Relaxed crystal structures

Cs2PtI2Cl4 (I4/mmm), relaxed in r2SCAN+rVV10:
{"group": "I4/mmm", "cell": {"a": 8.085, "c": 8.795}, "sites": [["Cs", "4d", 0, 0.5, 0.25], ["Pt", "2a", 0, 0, 0], ["I", "4e", 0, 0, 0.3342], ["Cl", "8h", 0.2028, 0.2028, 0]]}

LiLuPtSn (F-43m), relaxed in r2SCAN+rVV10:
{"group": "F-43m", "cell": {"a": 6.582}, "sites": [["Li", "4d", 0.75, 0.75, 0.75], ["Lu", "4a", 0, 0, 0], ["Pt", "4c", 0.25, 0.25, 0.25], ["Sn", "4b", 0.5, 0.5, 0.5]]}

ScPtAs (F-43m), relaxed in r2SCAN+rVV10:
{"group": "F-43m", "cell": {"a": 6.111}, "sites": [["Sc", "4a", 0, 0, 0], ["Pt", "4c", 0.25, 0.25, 0.25], ["As", "4b", 0.5, 0.5, 0.5]]}

MgHfPt2Sb2 (I-42d), relaxed in r2SCAN+rVV10:
{"group": "I-42d", "cell": {"a": 6.309, "c": 12.662}, "sites": [["Mg", "4a", 0, 0, 0], ["Hf", "4b", 0, 0, 0.5], ["Pt", "8d", 0.2633, 0.25, 0.125], ["Sb", "8c", 0, 0, 0.2448]]}

MgHfPt2Sb2 (Pmn21), relaxed in r2SCAN+rVV10:
{"group": "Pmn2_1", "cell": {"a": 4.181, "b": 7.239, "c": 7.896}, "sites": [["Mg", "2a", 0, 0.7892, 0.68], ["Hf", "2a", 0, 0.2901, 0.7214], ["Pt", "2a", 0, 0.8583, 0.029], ["Pt", "2a", 0, 0.3598, 0.3544], ["Sb", "2a", 0, 0.4743, 0.0365], ["Sb", "2a", 0, -0.032, 0.3563]]}

MgHfPt2Sb2 (Pmn21), relaxed in r2SCAN+rVV10:
{"group": "Pmn2_1", "cell": {"a": 4.038, "b": 6.932, "c": 8.578}, "sites": [["Mg", "2a", 0, 0.7477, 0.69], ["Hf", "2a", 0, 0.2611, 0.889], ["Sb", "2a", 0, 0.9078, 0.1545], ["Sb", "2a", 0, 0.4062, 0.4394], ["Pt", "2a", 0, 0.514, 0.1436], ["Pt", "2a", 0, 0.0056, 0.4529]]}

MgHfPt2Sb2 (R3m), relaxed in r2SCAN+rVV10:
{"group": "R3m", "cell": {"a": 4.467, "c": 21.868}, "sites": [["Mg", "3a", 0, 0, 0], ["Hf", "3a", 0, 0, 0.5015], ["Pt", "3a", 0, 0, 0.1294], ["Pt", "3a", 0, 0, 0.623], ["Sb", "3a", 0, 0, 0.2545], ["Sb", "3a", 0, 0, 0.7479]]}
